Relaxed crystal structures

Pd2SeS (P-4m2), relaxed in r2SCAN+rVV10:
{"group": "P-4m2", "cell": {"a": 3.553, "c": 6.341}, "sites": [["Pd", "2g", 0, 0.5, 0.26], ["Se", "1a", 0, 0, 0], ["S", "1d", 0, 0, 0.5]]}

Pd2SeS (P42), relaxed in r2SCAN+rVV10:
{"group": "P4_2", "cell": {"a": 6.607, "c": 6.782}, "sites": [["Pd", "2a", 0, 0, 0.25], ["Pd", "2c", 0, 0.5, 0.0128], ["Pd", "4d", 0.4686, 0.2593, -0.0005], ["S", "4d", 0.1954, 0.3061, 0.2313], ["Se", "4d", 0.1914, 0.3097, 0.7727]]}

Pd2SeS (P-4), relaxed in r2SCAN+rVV10:
{"group": "P-4", "cell": {"a": 6.601, "c": 6.777}, "sites": [["Pd", "1a", 0, 0, 0], ["Pd", "1b", 0, 0, 0.5], ["Pd", "2g", 0, 0.5, 0.7605], ["Pd", "4h", 0.4691, 0.259, 0.7607], ["S", "4h", 0.192, 0.3045, 0.9803], ["Se", "4h", 0.1956, 0.3106, 0.5219]]}

In3Se2S2 (Cm), relaxed in r2SCAN+rVV10:
{"group": "Cm", "cell": {"a": 17.435, "b": 3.972, "c": 12.779, "beta": 125.05}, "sites": [["In", "2a", 0, 0, 0.5], ["In", "2a", 0.2471, 0, 0.1391], ["In", "2a", 0.7395, 0, 0.8585], ["In", "2a", 0.5114, 0, 0.1916], ["In", "2a", 0.4766, 0, 0.81], ["In", "2a", 0.766, 0, 0.4782], ["S", "2a", 0.3396, 0, 0.0334], ["S", "2a", 0.6495, 0, 0.9676], ["S", "2a", 0.8229, 0, 0.2888], ["S", "2a", 0.1715, 0, 0.7113], ["Se", "2a", 0.1083, 0, 0.1974], ["Se", "2a", 0.8863, 0, 0.8133], ["Se", "2a", 0.5606, 0, 0.425], ["Se", "2a", 0.434, 0, 0.5788]]}

Y6Se2S3 (R-3m), relaxed in r2SCAN+rVV10:
{"group": "R-3m", "cell": {"a": 3.902, "c": 58.361}, "sites": [["Y", "6c", 0, 0, 0.0813], ["Y", "6c", 0, 0, 0.1906], ["Y", "6c", 0, 0, 0.3609], ["Se", "6c", 0, 0, 0.4448], ["S", "3a", 0, 0, 0], ["S", "6c", 0, 0, 0.2788]]}

Y6Se2S3 (C2/m), relaxed in r2SCAN+rVV10:
{"group": "C2/m", "cell": {"a": 6.808, "b": 11.776, "c": 6.842, "beta": 109.58}, "sites": [["Y", "4i", 0.2613, 0, 0.2721], ["Y", "8j", 0.2513, 0.3357, 0.2633], ["Se", "4g", 0, 0.1648, 0], ["S", "2c", 0, 0, 0.5], ["S", "4h", 0, 0.328, 0.5]]}

Y5Se4S (I4/mmm), relaxed in r2SCAN+rVV10:
{"group": "I4/mmm", "cell": {"a": 4.014, "c": 28.679}, "sites": [["Y", "2a", 0, 0, 0], ["Y", "4e", 0, 0, 0.2043], ["Y", "4e", 0, 0, 0.4063], ["Se", "4e", 0, 0, 0.1012], ["Se", "4e", 0, 0, 0.3043], ["S", "2b", 0, 0, 0.5]]}

Y5Se4S (R-3m), relaxed in r2SCAN+rVV10:
{"group": "R-3m", "cell": {"a": 4.017, "c": 49.521}, "sites": [["Y", "3b", 0, 0, 0.5], ["Y", "6c", 0, 0, 0.0995], ["Y", "6c", 0, 0, 0.3036], ["Se", "6c", 0, 0, 0.2005], ["Se", "6c", 0, 0, 0.3983], ["S", "3a", 0, 0, 0]]}

Sc4Se3S2 (C2/m), relaxed in r2SCAN+rVV10:
{"group": "C2/m", "cell": {"a": 11.807, "b": 5.295, "c": 8.474, "beta": 135.12}, "sites": [["Sc", "4i", 0.1939, 0, 0.7937], ["Sc", "4i", 0.3941, 0, 0.6011], ["Se", "2b", 0, 0.5, 0], ["Se", "4i", 0.2955, 0, 0.1986], ["S", "4i", 0.1014, 0, 0.4081]]}
